Relaxed point defects in B12Si2Mg (Pbam)

Each is one defect in a periodic cell, named by the atoms that it adds and removes. Nearby atoms may have rearranged, and its site needn't be the most stable one. Unless it was free, the lattice is the bulk crystal's, which may come from another functional.

Mg in place of one B atom (B95Mg9Si16, charge +1), loosely relaxed in r2SCAN:
120
Lattice="0 8.4234 -6.0916 0 8.4234 6.0916 11.0037 0 0" pbc="T T T"
B 10.573 7.067 -5.092
B 0.865 8.173 -4.636
B 10.121 8.71 -4.628
B 6.369 8.152 -4.423
B 4.639 8.674 -4.446
B 10.575 5.645 -3.984
B 5.039 7.007 -3.977
B 5.943 9.822 -3.97
B 0.446 11.217 -3.972
B 9.336 4.708 -3.052
Si 7.314 5.173 -3.084
B 4.354 9.719 -3.057
Si 3.629 11.645 -3.056
B 1.14 5.54 -3.04
B 6.626 7.135 -2.963
Si 1.84 7.475 -3.038
B 3.803 7.954 -3.049
B 7.166 8.887 -2.976
Si 9.128 9.387 -3.011
B 9.884 11.308 -3.026
B 1.676 12.147 -3.022
B 10.589 5.641 -2.109
B 5.012 7.007 -2.076
B 5.915 9.837 -2.075
B 0.436 11.21 -2.072
B 10.151 3.968 -1.626
B 0.87 4.504 -1.629
B 4.578 8.706 -1.639
B 10.126 12.348 -1.614
B 0.87 12.892 -1.611
B 4.618 3.93 -1.478
B 6.267 8.162 -1.523
B 4.626 12.38 -1.486
B 6.375 12.884 -1.464
B 6.36 4.482 -1.447
B 0.828 8.155 -1.427
B 10.077 8.673 -1.399
B 5.111 14.024 -1.099
B 0.43 1.396 -0.998
B 5.932 2.822 -1.031
B 5.033 5.568 -0.999
B 0.384 9.795 -0.957
B 5.902 11.256 -0.994
B 10.569 15.478 -0.984
Mg 8.584 5.779 -0.947
B 10.549 7.029 -0.934
Mg 3.552 15.495 -0.341
Mg 7.456 1.381 -0.05
B 1.669 0.466 -0.004
Si 3.768 1.013 -0.029
B 9.914 1.291 0.005
Mg 1.958 2.858 0.031
B 4.43 2.934 -0.033
Si 9.206 3.284 0.037
B 7.144 3.745 0.005
B 3.811 4.646 -0.025
Si 1.779 5.262 0.012
B 6.512 5.431 0.024
Mg 3.601 7.109 0.03
B 1.066 7.177 0.03
B 1.639 8.899 0.013
Si 3.683 9.502 -0.005
Mg 7.359 9.722 0.032
Mg 1.898 11.303 -0.023
B 4.397 11.429 -0.025
Si 9.19 11.574 0.009
B 7.148 12.173 -0.013
B 3.84 13.15 -0.042
Si 1.785 13.698 0.013
B 6.565 13.898 -0.037
B 1.068 15.613 0.002
Si 7.272 15.812 -0.049
B 9.331 16.395 0.014
B 9.301 7.923 0.121
B 9.892 9.651 0.05
Mg 9.036 13.976 0.209
Si 7.081 7.304 0.567
B 0.421 1.394 0.998
B 5.905 2.8 0.991
B 5.024 5.552 0.972
B 10.578 7.013 1.031
B 0.429 9.809 1.022
B 5.895 11.283 0.971
B 5.058 14.056 0.983
B 4.593 3.907 1.43
B 6.326 4.428 1.435
B 4.601 12.41 1.419
B 6.345 12.924 1.405
B 0.89 8.161 1.475
B 10.161 8.69 1.495
B 4.629 8.714 1.576
B 10.148 12.379 1.637
B 0.882 12.927 1.65
B 10.149 3.93 1.659
B 0.874 4.472 1.66
B 5.061 7.036 1.954
B 5.951 9.871 2.036
B 10.587 5.588 2.123
B 0.463 11.244 2.108
B 6.719 7.13 2.779
B 7.219 8.991 2.879
Si 7.34 5.064 3.017
Mg 9.025 7.111 3.006
B 3.858 7.958 2.979
Si 9.149 9.562 3.047
B 4.391 9.731 2.974
Si 3.642 11.667 3.017
B 9.335 4.638 3.05
B 1.147 5.498 3.075
Si 1.886 7.44 3.053
B 9.919 11.395 3.053
B 1.688 12.187 3.057
B 5.132 6.994 3.807
B 5.973 9.865 3.903
B 10.574 5.587 4.023
B 0.461 11.247 3.998
B 6.457 8.168 4.28
B 4.71 8.681 4.361
B 0.88 8.169 4.639
B 10.121 8.714 4.649

Mg in place of one B atom (B95Mg9Si16, charge +3), loosely relaxed in r2SCAN:
120
Lattice="0 8.4234 -6.0916 0 8.4234 6.0916 11.0037 0 0" pbc="T T T"
B 0.853 8.153 -4.657
B 10.116 8.68 -4.651
B 6.346 8.158 -4.473
B 4.621 8.69 -4.463
B 10.615 5.633 -3.969
B 5.03 7.011 -4.005
B 5.916 9.845 -3.99
B 0.441 11.216 -4.022
B 9.351 4.698 -3.052
Si 1.847 7.463 -3.059
B 3.8 7.959 -3.066
B 7.169 8.915 -3.052
Si 9.133 9.394 -3.053
B 4.344 9.729 -3.067
B 9.871 11.316 -3.078
Si 3.625 11.666 -3.07
B 1.669 12.159 -3.067
Si 7.335 5.17 -3.024
B 1.161 5.52 -3.043
B 6.64 7.135 -3.034
B 10.579 5.631 -2.104
B 5.023 7.008 -2.128
B 5.932 9.863 -2.116
B 0.437 11.223 -2.13
B 4.607 8.704 -1.665
B 10.13 12.359 -1.675
B 0.858 12.902 -1.662
B 10.151 3.947 -1.647
B 0.885 4.485 -1.644
B 6.298 8.206 -1.644
B 4.623 3.925 -1.478
B 6.355 4.443 -1.463
B 0.863 8.173 -1.46
B 10.117 8.706 -1.459
B 4.62 12.377 -1.486
B 6.352 12.91 -1.475
B 5.064 14.026 -1.051
B 5.908 2.807 -0.979
B 5.06 5.575 -1.034
B 10.578 7.054 -1.013
B 0.417 9.815 -1.005
B 5.929 11.244 -1.018
B 10.553 15.43 -1.004
Mg 9.146 5.511 -0.063
Si 7.319 7.3 -0.143
Mg 1.922 11.303 -0.058
Si 9.219 11.67 -0.064
Si 7.255 15.805 -0.114
B 1.648 0.458 -0.025
Si 3.714 1.044 -0.035
B 9.909 1.225 -0.016
Mg 1.907 2.87 0.015
B 4.399 2.961 -0.024
Si 9.215 3.138 -0.027
B 7.154 3.726 -0.022
B 3.821 4.672 -0.036
Si 1.791 5.267 -0.016
B 6.554 5.43 -0.028
Mg 3.593 7.085 -0.045
B 1.079 7.189 -0.002
B 9.339 7.967 -0.003
B 1.661 8.898 -0.002
Si 3.74 9.495 -0.018
B 9.92 9.707 -0.007
B 4.418 11.417 -0.033
B 7.159 12.184 -0.037
B 3.822 13.127 -0.04
Si 1.773 13.694 -0.023
B 6.537 13.901 -0.044
Mg 3.555 15.506 -0.036
B 1.057 15.594 -0.025
B 9.318 16.344 -0.009
Mg 7.445 1.351 0.208
Mg 7.541 9.778 0.501
B 5.892 11.295 0.948
Mg 8.722 14.021 0.859
B 0.409 1.372 0.972
B 5.888 2.825 0.975
B 5.037 5.575 0.97
B 10.578 7.061 0.992
B 0.435 9.82 0.994
B 5.059 14.036 0.976
B 10.568 15.453 0.973
B 4.593 3.938 1.423
B 6.335 4.457 1.4
B 0.879 8.174 1.449
B 4.61 12.404 1.416
B 6.366 12.935 1.413
B 10.132 8.716 1.45
B 10.134 3.929 1.602
B 0.877 4.476 1.613
B 10.178 12.37 1.618
B 0.893 12.916 1.629
B 4.574 8.659 1.65
B 10.576 5.597 2.073
B 4.955 6.962 2.073
B 0.471 11.231 2.085
B 5.936 9.974 2.168
B 6.558 7.253 2.786
B 9.33 4.661 3.012
Si 7.313 5.081 2.976
B 1.137 5.506 3.021
Si 1.842 7.444 3.036
B 7.173 9.07 2.974
B 4.397 9.703 3.011
B 9.927 11.39 3.03
Si 3.651 11.681 3.005
B 1.688 12.161 3.031
Mg 8.97 7.113 3.119
B 3.799 7.911 3.052
Si 9.15 9.561 3.053
B 5.032 6.998 3.916
B 10.566 5.595 3.977
B 5.921 9.853 4.032
B 0.466 11.226 3.982
B 6.396 8.18 4.308
B 4.646 8.678 4.413
B 0.857 8.152 4.622
B 10.121 8.674 4.633
B 0.42 9.794 5.069

Mg in place of one B atom (B95Mg9Si16, charge -1), loosely relaxed in r2SCAN:
120
Lattice="0 8.4234 -6.0916 0 8.4234 6.0916 11.0037 0 0" pbc="T T T"
B 10.574 7.064 -5.053
B 0.879 8.137 -4.702
B 10.179 8.716 -4.681
B 6.361 8.164 -4.477
B 4.62 8.708 -4.495
B 10.556 5.611 -3.981
B 5.047 7.025 -4.019
B 5.944 9.845 -4.02
B 0.506 11.366 -3.826
Mg 1.879 9.729 -3.446
Si 7.361 5.189 -3.056
B 6.625 7.134 -3.07
Si 1.86 7.296 -3.083
B 3.824 7.939 -3.061
B 7.184 8.92 -3.072
Si 9.18 9.407 -3.096
B 4.373 9.726 -3.063
B 9.325 4.666 -3.045
B 1.115 5.434 -3.028
B 9.901 11.361 -3.021
Si 3.665 11.769 -3.044
B 1.692 12.312 -2.953
B 10.561 5.587 -2.103
B 5.059 7.02 -2.111
B 5.947 9.85 -2.119
B 0.458 11.31 -2.051
B 6.375 8.165 -1.663
B 4.639 8.697 -1.65
B 10.143 3.899 -1.645
B 0.864 4.411 -1.632
B 10.123 12.404 -1.619
B 0.858 12.981 -1.578
B 4.636 3.95 -1.461
B 6.384 4.481 -1.461
B 0.89 8.145 -1.483
B 10.137 8.688 -1.487
B 6.382 12.911 -1.456
B 4.646 12.384 -1.444
B 5.94 2.836 -1.003
B 5.086 5.598 -1.008
B 10.589 7.03 -1.027
B 0.447 9.806 -1.002
B 5.93 11.264 -1.009
B 5.079 14.026 -0.999
B 1.654 0.433 -0.061
Si 3.654 1.086 -0.053
Mg 7.483 1.337 -0.088
Mg 3.543 15.558 -0.132
B 9.975 1.213 -0.025
B 4.418 2.966 -0.019
Si 9.265 3.11 0.023
B 7.189 3.757 -0.007
B 3.855 4.678 -0.016
Si 1.826 5.18 0.004
B 6.587 5.46 -0.014
Mg 9.105 5.515 -0.004
B 1.091 7.146 -0.025
Mg 3.562 7.058 0.03
Si 7.301 7.37 -0.028
B 9.356 7.95 -0.032
B 1.673 8.881 -0.014
Si 3.724 9.473 -0.01
B 9.938 9.665 -0.032
Mg 7.422 9.769 0.015
B 4.428 11.4 -0.008
Si 9.213 11.597 -0.006
B 7.161 12.173 -0.004
B 3.831 13.113 -0.004
Si 1.778 13.71 0.033
B 6.573 13.889 -0.003
B 1.087 15.607 -0.006
Si 7.298 15.793 -0.013
B 9.346 16.374 0.02
Mg 1.922 11.315 0.09
Mg 9.117 14.005 0.051
Mg 1.237 2.663 0.245
B 5.937 2.832 0.965
B 5.093 5.596 0.98
B 10.586 7.044 0.976
B 0.429 9.79 0.975
B 5.924 11.266 0.991
B 5.063 14.03 0.984
B 4.641 3.953 1.42
B 6.388 4.478 1.438
B 0.885 8.147 1.424
B 10.134 8.686 1.421
B 4.619 12.378 1.445
B 6.368 12.911 1.444
B 6.374 8.151 1.618
B 4.643 8.695 1.625
B 10.125 12.353 1.638
B 0.862 12.891 1.642
B 10.187 3.946 1.667
B 0.895 4.556 1.713
B 10.562 5.65 2.115
B 5.061 7.015 2.086
B 5.957 9.836 2.087
B 0.435 11.211 2.079
Si 7.367 5.188 3.038
B 6.635 7.122 3.027
Si 1.857 7.476 3.031
B 3.831 7.96 3.034
B 7.186 8.894 3.017
Si 9.147 9.368 3.023
B 4.387 9.733 3.028
B 9.863 11.31 3.029
Si 3.643 11.66 3.044
B 1.671 12.12 3.036
B 9.335 4.705 3.051
B 1.119 5.593 3.097
B 0.443 11.151 3.928
B 10.541 5.658 4.014
B 5.06 7.024 3.97
B 5.966 9.841 3.969
B 6.38 8.153 4.432
B 4.655 8.716 4.437
B 0.857 8.124 4.6
B 10.107 8.661 4.613
B 0.417 9.722 4.963
B 10.56 7.04 5.089

Mg in place of one B atom (B95Mg9Si16, charge +2, atomic moments summing to 0.6 μB), loosely relaxed in r2SCAN:
120
Lattice="0 8.4234 -6.0916 0 8.4234 6.0916 11.0037 0 0" pbc="T T T"
B 0.864 8.157 -4.642
B 10.129 8.707 -4.648
B 6.335 8.144 -4.411
B 4.633 8.671 -4.414
B 10.611 5.642 -3.968
B 5.037 7.002 -3.96
B 0.458 11.215 -3.992
B 5.892 9.823 -3.911
B 9.357 4.695 -3.057
Si 7.299 5.159 -3.06
B 9.893 11.318 -3.054
Si 3.629 11.651 -3.052
B 1.165 5.531 -3.036
B 6.63 7.132 -2.956
Si 1.849 7.47 -3.044
B 3.809 7.947 -3.03
B 7.163 8.885 -2.963
Si 9.163 9.38 -2.987
B 4.345 9.717 -3.019
B 1.677 12.149 -3.028
B 10.613 5.632 -2.112
B 5.034 6.992 -2.072
B 0.433 11.21 -2.096
B 5.92 9.844 -2.047
B 10.177 3.952 -1.65
B 0.891 4.487 -1.633
B 4.596 8.697 -1.62
B 10.129 12.354 -1.645
B 0.859 12.896 -1.618
B 4.639 3.889 -1.472
B 6.289 8.166 -1.503
B 4.624 12.41 -1.493
B 6.362 12.932 -1.47
B 6.37 4.428 -1.434
B 0.831 8.15 -1.441
B 10.089 8.665 -1.392
B 5.096 14.066 -1.082
B 5.958 2.757 -1.001
B 5.05 5.537 -1.003
B 0.382 9.796 -0.974
B 5.904 11.283 -0.995
B 10.547 15.447 -0.988
Mg 8.653 5.677 -0.893
B 10.555 7.02 -0.943
Mg 3.258 15.457 -0.944
Mg 3.592 7.092 -0.071
Mg 1.896 11.309 -0.088
B 3.825 13.194 -0.05
Si 7.245 15.936 -0.122
B 1.674 0.437 -0.005
Si 3.783 0.908 -0.001
B 9.947 1.288 -0.02
Mg 2.007 2.831 0.042
B 4.432 2.882 -0.039
Si 9.242 3.276 -0.004
B 7.159 3.693 0.008
B 3.818 4.62 -0.039
Si 1.787 5.238 0.005
B 6.52 5.405 0.018
B 1.07 7.17 0.015
B 1.638 8.898 -0.002
Si 3.688 9.51 -0.021
B 9.884 9.677 0.038
B 4.389 11.458 -0.038
Si 9.204 11.663 -0.031
B 7.145 12.217 -0.031
Si 1.771 13.693 0.034
B 6.536 13.967 -0.043
B 1.04 15.591 -0.003
B 9.323 16.387 -0.005
B 9.3 7.92 0.1
Mg 7.399 9.769 0.092
Si 7.139 7.31 0.454
Mg 8.74 14.046 0.763
Mg 7.783 1.409 0.899
B 5.88 11.318 0.935
B 0.437 1.385 0.982
B 5.897 2.774 0.982
B 5.014 5.535 0.95
B 10.573 7.013 1.016
B 0.424 9.817 1
B 5.035 14.104 0.976
B 10.562 15.473 0.98
B 4.59 3.887 1.42
B 6.319 4.413 1.424
B 0.872 8.174 1.441
B 4.593 12.448 1.404
B 6.336 12.96 1.388
B 10.147 8.695 1.481
B 10.161 3.936 1.629
B 0.886 4.469 1.647
B 4.558 8.712 1.585
B 10.175 12.374 1.626
B 0.895 12.919 1.652
B 4.99 7.002 1.952
B 10.592 5.593 2.105
B 5.949 9.946 2.062
B 0.479 11.235 2.092
B 6.67 7.201 2.68
B 7.208 9.055 2.885
B 9.343 4.648 3.027
Si 7.33 5.058 2.989
Si 1.841 7.45 3.003
B 3.848 7.952 2.987
B 4.415 9.728 2.967
B 9.941 11.38 3.037
Si 3.664 11.683 3.002
B 1.702 12.173 3.046
B 1.143 5.491 3.062
Mg 9.015 7.11 3.056
Si 9.149 9.566 3.051
B 5.148 6.999 3.771
B 5.972 9.865 3.937
B 10.571 5.59 4.006
B 0.485 11.23 3.987
B 6.46 8.177 4.225
B 4.729 8.684 4.351
B 0.866 8.153 4.638
B 10.122 8.701 4.642
B 0.449 9.807 5.087

Si in place of one Mg atom (B96Mg7Si17, charge +2), loosely relaxed in r2SCAN:
120
Lattice="0 8.4234 -6.0916 0 8.4234 6.0916 11.0037 0 0" pbc="T T T"
B 10.573 7.059 -5.095
B 0.867 8.175 -4.63
B 10.137 8.702 -4.635
B 6.363 8.164 -4.451
B 4.637 8.724 -4.427
B 10.542 5.632 -3.999
B 5.039 7.029 -3.995
B 5.96 9.85 -3.968
B 0.448 11.205 -3.968
B 9.31 4.677 -3.053
B 1.117 5.532 -3.063
Si 1.854 7.459 -3.052
Si 7.355 5.197 -3.037
B 6.622 7.127 -3.045
B 3.812 7.963 -3.043
B 7.179 8.897 -3.037
Si 9.137 9.395 -3.042
B 4.367 9.741 -3.033
B 9.86 11.327 -3.03
Si 3.623 11.656 -3.043
B 1.666 12.149 -3.028
B 10.52 5.626 -2.1
B 5.042 7.016 -2.108
B 5.946 9.841 -2.092
B 0.424 11.211 -2.104
B 10.102 3.93 -1.653
B 0.81 4.477 -1.684
B 6.355 8.156 -1.644
B 4.631 8.699 -1.631
B 10.127 12.365 -1.632
B 0.856 12.908 -1.634
B 0.862 8.125 -1.452
B 10.119 8.655 -1.455
B 4.656 3.955 -1.409
B 6.374 4.475 -1.439
B 4.628 12.385 -1.448
B 6.355 12.895 -1.431
Si 2.177 2.914 -1.199
B 5.936 2.823 -0.992
B 5.081 5.6 -0.994
B 10.559 7.011 -0.993
B 0.406 9.775 -1.006
B 5.915 11.255 -0.991
B 5.069 14.026 -0.988
B 0.469 1.394 -0.925
Mg 1.901 11.288 -0.166
Mg 3.524 7.052 -0.063
Mg 9.108 13.981 -0.074
B 1.66 0.486 0.032
Si 3.648 1.128 -0.002
Mg 7.437 1.341 0.049
B 9.941 1.265 0.02
Si 9.236 3.17 0.006
B 7.186 3.749 0.019
B 3.872 4.663 0.037
B 6.586 5.466 0.012
B 1.058 7.131 -0.014
Si 7.275 7.381 -0.004
B 9.334 7.935 0.003
B 1.656 8.87 -0.01
Si 3.709 9.456 0.014
B 9.917 9.641 -0.005
Mg 7.405 9.758 0.01
B 4.394 11.388 0.003
Si 9.208 11.578 -0.006
B 7.156 12.164 0.016
B 3.815 13.116 0.002
Si 1.776 13.692 -0.003
B 6.582 13.885 0.01
B 1.075 15.616 0.007
Mg 3.57 15.552 -0.04
Si 7.29 15.809 0.004
B 9.35 16.395 -0.001
B 4.483 2.988 0.062
Si 1.81 5.063 0.076
Mg 9.058 5.553 0.197
B 0.45 1.423 1.022
B 5.969 2.847 1.036
B 5.085 5.61 1.013
B 10.589 7.028 1.009
B 0.427 9.787 0.973
B 5.911 11.254 1.017
B 5.069 14.042 1
B 0.884 8.137 1.443
B 4.638 12.406 1.426
B 4.665 3.959 1.472
B 6.391 4.495 1.475
B 10.133 8.669 1.453
B 6.355 12.901 1.467
B 6.361 8.152 1.644
B 4.632 8.684 1.646
B 10.12 12.367 1.619
B 0.845 12.916 1.607
B 10.146 3.927 1.662
B 0.851 4.451 1.675
B 0.42 11.212 2.042
B 10.564 5.617 2.13
B 5.045 7.014 2.111
B 5.948 9.834 2.114
Si 9.139 9.377 3.039
B 4.385 9.689 3.048
B 9.823 11.32 3.004
B 1.627 12.171 2.984
B 9.321 4.689 3.063
Si 7.365 5.207 3.065
B 1.126 5.512 3.059
B 6.621 7.131 3.063
Si 1.861 7.447 3.052
B 3.819 7.946 3.058
B 7.175 8.894 3.052
Si 3.671 11.603 3.056
B 0.365 11.227 3.894
B 10.558 5.635 3.996
B 5.045 7.019 4.002
B 5.951 9.838 4.003
B 6.361 8.16 4.465
B 4.624 8.707 4.477
B 0.888 8.18 4.647
B 10.146 8.716 4.635
B 10.591 7.069 5.085

Si in place of one Mg atom (B96Mg7Si17, charge -2), loosely relaxed in r2SCAN:
120
Lattice="0 8.4234 -6.0916 0 8.4234 6.0916 11.0037 0 0" pbc="T T T"
B 10.541 7.069 -5.095
B 0.847 8.178 -4.641
B 10.116 8.703 -4.638
B 4.631 8.697 -4.455
B 6.365 8.151 -4.44
B 10.505 5.646 -4.013
B 5.051 7.015 -3.979
B 5.959 9.829 -3.976
B 0.435 11.216 -3.967
B 9.3 4.712 -3.059
B 1.095 5.539 -3.081
Si 1.842 7.473 -3.052
Si 3.636 11.664 -3.053
Si 7.348 5.189 -3.044
B 6.62 7.119 -3.036
B 3.82 7.948 -3.041
B 7.176 8.888 -3.032
Si 9.138 9.4 -3.038
B 4.374 9.725 -3.042
B 9.863 11.345 -3.028
B 1.664 12.162 -3.047
B 10.537 5.647 -2.127
B 5.047 7.007 -2.087
B 5.942 9.83 -2.092
B 0.427 11.237 -2.095
B 10.109 3.951 -1.662
B 0.822 4.518 -1.678
B 6.361 8.147 -1.628
B 4.623 8.69 -1.631
B 10.122 12.382 -1.632
B 0.862 12.922 -1.644
B 10.131 8.684 -1.455
B 4.662 3.931 -1.419
B 6.395 4.479 -1.439
B 0.875 8.165 -1.443
B 4.61 12.366 -1.442
B 6.364 12.901 -1.447
B 0.417 1.397 -0.972
B 5.967 2.828 -0.983
B 5.095 5.59 -0.971
B 10.599 7.042 -0.991
B 0.406 9.814 -0.993
B 5.913 11.257 -0.991
B 5.065 14.014 -0.993
Si 2.146 2.665 -0.937
Mg 1.913 11.301 -0.053
B 1.655 0.482 0.02
Si 3.679 1.118 -0.013
Mg 7.433 1.348 0.018
B 9.921 1.26 0.014
B 4.51 2.952 0.046
Si 9.237 3.169 -0.002
B 7.207 3.761 0.008
B 3.882 4.643 0.021
Si 1.818 4.902 -0.006
B 6.612 5.454 0.011
Mg 9.127 5.555 0.036
Mg 3.434 6.968 -0.009
B 1.114 7.155 0.005
Si 7.296 7.372 0.002
B 9.346 7.952 -0.002
B 1.642 8.908 0.001
Si 3.703 9.451 0.011
B 9.911 9.664 -0.007
Mg 7.397 9.762 0.018
B 4.42 11.39 0.018
Si 9.193 11.584 -0.01
B 7.152 12.172 0.005
B 3.833 13.108 0.013
Si 1.78 13.71 -0.004
B 6.57 13.878 0.005
Mg 9.094 13.99 -0.022
B 1.068 15.628 0.005
Mg 3.599 15.558 0.022
Si 7.279 15.8 0.006
B 9.332 16.391 0.004
B 0.442 1.436 1.01
B 5.983 2.843 1.021
B 5.096 5.598 0.995
B 10.604 7.044 0.986
B 0.398 9.821 0.981
B 5.915 11.263 1.013
B 5.068 14.017 1.009
B 0.871 8.176 1.444
B 10.128 8.689 1.448
B 4.666 3.946 1.468
B 6.403 4.49 1.462
B 4.619 12.378 1.472
B 6.366 12.905 1.457
B 6.375 8.144 1.645
B 4.639 8.688 1.641
B 10.1 12.387 1.612
B 0.83 12.94 1.608
B 10.144 3.939 1.653
B 0.849 4.464 1.653
B 10.562 5.625 2.111
B 5.054 7.007 2.102
B 5.954 9.824 2.107
B 0.409 11.243 2.059
B 1.117 5.523 3.041
Si 1.851 7.469 3.041
B 3.826 7.951 3.047
Si 9.138 9.398 3.041
B 4.387 9.719 3.042
B 9.83 11.348 3.014
B 1.643 12.181 2.994
B 9.322 4.697 3.053
Si 7.363 5.189 3.061
B 6.63 7.119 3.051
B 7.179 8.886 3.054
Si 3.622 11.626 3.086
B 0.382 11.248 3.905
B 10.55 5.64 3.993
B 5.051 7.013 3.991
B 5.959 9.831 4.001
B 6.361 8.146 4.458
B 4.628 8.691 4.464
B 0.866 8.174 4.64
B 10.134 8.715 4.636
B 10.57 7.062 5.088

Si in place of one Mg atom (B96Mg7Si17, charge -4), loosely relaxed in r2SCAN:
120
Lattice="0 8.4234 -6.0916 0 8.4234 6.0916 11.0037 0 0" pbc="T T T"
B 10.547 7.091 -5.018
B 0.529 9.81 -4.851
B 0.875 8.105 -4.622
B 10.164 8.761 -4.646
B 6.372 8.141 -4.459
B 4.636 8.703 -4.473
B 10.535 5.662 -3.997
B 5.048 7.02 -3.999
B 5.97 9.824 -4.001
B 0.413 11.212 -3.838
B 9.319 4.708 -3.06
Si 7.36 5.193 -3.058
B 1.118 5.52 -3.061
B 3.826 7.949 -3.051
B 4.383 9.725 -3.054
Si 3.629 11.659 -3.066
B 6.629 7.119 -3.05
Si 1.855 7.436 -3.035
B 7.184 8.887 -3.049
Si 9.147 9.422 -3.047
B 9.84 11.368 -2.984
B 1.651 12.17 -3.013
B 10.564 5.621 -2.116
B 5.051 7.008 -2.099
B 5.951 9.829 -2.106
B 0.4 11.269 -2.031
B 10.158 3.933 -1.678
B 0.844 4.47 -1.69
B 6.37 8.144 -1.643
B 4.631 8.691 -1.644
B 10.095 12.425 -1.605
B 0.848 12.944 -1.618
B 6.407 4.475 -1.454
B 10.129 8.688 -1.459
B 4.606 12.371 -1.456
B 6.358 12.905 -1.451
B 4.662 3.922 -1.442
B 0.878 8.171 -1.446
B 5.998 2.825 -0.988
B 5.097 5.584 -0.983
B 10.602 7.038 -0.991
B 0.391 9.821 -0.98
B 5.911 11.259 -1.001
B 5.057 14.022 -0.991
B 1.697 0.483 -0.004
Si 3.652 1.145 -0.004
Mg 7.534 1.334 0.017
B 10.04 1.284 -0.007
Si 1.633 2.507 -0.015
B 4.529 2.938 -0.002
Si 9.319 3.16 -0.003
B 7.244 3.76 -0.003
B 3.88 4.631 -0.004
Si 1.801 4.914 -0.003
B 6.613 5.452 -0.004
Mg 9.146 5.53 -0.006
Mg 3.446 6.975 -0.025
B 1.116 7.141 -0.005
Si 7.299 7.374 -0.005
B 9.352 7.943 -0.005
B 1.635 8.922 -0.003
Si 3.696 9.444 -0.002
B 9.898 9.677 -0.002
Mg 7.403 9.761 0.009
Mg 1.886 11.334 -0.007
B 4.411 11.385 -0.003
Si 9.188 11.625 -0.002
B 7.142 12.174 -0.003
B 3.816 13.115 -0.003
Si 1.75 13.73 -0.004
B 6.561 13.885 -0.002
Mg 9.181 14.031 0
B 1.047 15.618 -0.004
Mg 3.524 15.605 -0.011
Si 7.319 15.792 -0.005
B 9.351 16.356 -0.004
B 6.001 2.829 0.98
B 5.096 5.587 0.976
B 10.603 7.038 0.982
B 0.395 9.822 0.974
B 5.911 11.261 0.993
B 5.057 14.024 0.986
B 4.662 3.924 1.435
B 6.406 4.479 1.447
B 0.877 8.169 1.439
B 10.126 8.686 1.449
B 6.358 12.906 1.444
B 4.606 12.372 1.45
B 6.369 8.144 1.635
B 4.631 8.69 1.636
B 10.1 12.422 1.602
B 0.848 12.945 1.61
B 10.154 3.931 1.675
B 0.84 4.465 1.68
B 0.407 11.27 2.023
B 10.563 5.62 2.112
B 5.051 7.006 2.09
B 5.95 9.827 2.101
B 6.628 7.119 3.043
Si 1.855 7.433 3.028
B 3.826 7.946 3.043
B 7.183 8.886 3.042
Si 9.146 9.423 3.039
B 4.384 9.726 3.046
B 9.841 11.368 2.981
B 1.654 12.17 3.006
B 9.317 4.706 3.052
Si 7.359 5.193 3.052
B 1.114 5.518 3.054
Si 3.629 11.658 3.059
B 0.417 11.215 3.834
B 10.533 5.661 3.99
B 5.048 7.022 3.992
B 5.971 9.825 3.996
B 6.372 8.142 4.452
B 4.635 8.704 4.464
B 0.877 8.102 4.614
B 10.165 8.759 4.632
B 0.521 9.809 4.841
B 10.543 7.093 5.01
